Relaxed point defects in Cd5Te4Se (P3m1)

Each is one defect in a periodic cell, named by the atoms that it adds and removes. Nearby atoms may have rearranged, and its site needn't be the most stable one. Unless it was free, the lattice is the bulk crystal's, which may come from another functional.

One interstitial O atom (Cd40OSe8Te32), relaxed in r2SCAN with the lattice free:
81
Lattice="9.181 0.001 0.0104 4.5896 -7.9495 -0.0005 -0.0425 -0.0272 -37.3212" pbc="T T T"
Se 2.007 -1.479 -36.843
Cd 4.38 -0.109 -36.771
Se 4.52 -5.33 -36.683
Se 9.105 -5.309 -36.573
Se 6.827 -1.37 -36.575
O 3.922 -0.361 -34.489
Cd 2.06 -1.447 -34.238
Cd 4.681 -5.239 -34.069
Cd 9.357 -4.999 -33.971
Cd 7.222 -1.32 -33.973
Te 9.643 -7.675 -33.036
Te 6.958 -3.931 -32.966
Te 4.785 -7.822 -32.91
Te 2.502 -3.846 -32.909
Cd 4.448 -0.064 -30.189
Cd 4.541 -7.942 -30.08
Cd 2.265 -4 -30.08
Cd 6.867 -3.969 -30.129
Se 4.575 -5.294 -29.392
Se 9.149 -5.343 -29.446
Se 2.229 -1.348 -29.383
Se 6.818 -1.306 -29.448
Cd 9.153 -5.315 -26.776
Cd 6.844 -1.318 -26.778
Cd 4.573 -5.295 -26.727
Cd 2.273 -1.323 -26.711
Te 13.728 -7.954 -25.769
Te 9.155 -7.948 -25.759
Te 6.874 -3.966 -25.784
Te 11.438 -3.986 -25.768
Cd 9.145 -7.955 -22.911
Cd 13.729 -7.956 -22.921
Cd 6.856 -3.976 -22.936
Cd 11.437 -3.984 -22.92
Te 4.558 -5.304 -21.963
Te 2.255 -1.333 -21.955
Te 9.142 -5.304 -21.941
Te 6.849 -1.333 -21.941
Cd 4.552 -5.307 -19.116
Cd 9.139 -5.307 -19.093
Cd 2.254 -1.334 -19.107
Cd 6.845 -1.334 -19.092
Te 9.136 -7.96 -18.124
Te 13.73 -7.955 -18.123
Te 6.841 -3.985 -18.122
Te 11.438 -3.984 -18.123
Cd 13.727 -7.954 -15.276
Cd 6.837 -3.988 -15.273
Cd 11.437 -3.987 -15.276
Cd 4.545 -0.012 -15.275
Te 4.544 -5.312 -14.291
Te 9.138 -5.309 -14.306
Te 2.246 -1.339 -14.309
Te 6.843 -1.335 -14.305
Cd 9.137 -5.306 -11.459
Cd 2.236 -1.345 -11.462
Cd 6.845 -1.337 -11.459
Cd 4.539 -5.315 -11.437
Te 6.842 -3.985 -10.482
Te 11.423 -3.986 -10.457
Te 4.538 -0.016 -10.508
Te 9.131 -0.018 -10.456
Cd 4.528 -0.022 -7.673
Cd 6.851 -3.98 -7.635
Cd 11.413 -3.981 -7.601
Cd 9.131 -0.029 -7.6
Te 4.549 -5.309 -6.697
Te 9.123 -5.339 -6.65
Te 2.256 -1.333 -6.629
Te 6.81 -1.333 -6.649
Cd 4.576 -5.294 -3.858
Cd 9.119 -5.438 -3.801
Cd 2.323 -1.294 -3.764
Cd 6.722 -1.289 -3.8
Te 11.418 -4.013 -2.95
Te 6.866 -3.973 -2.876
Te 9.105 -0.009 -2.95
Te 4.529 -0.021 -2.573
Cd 13.632 -7.93 -0.141
Cd 11.412 -4.082 -0.141
Cd 6.879 -3.965 -0.047
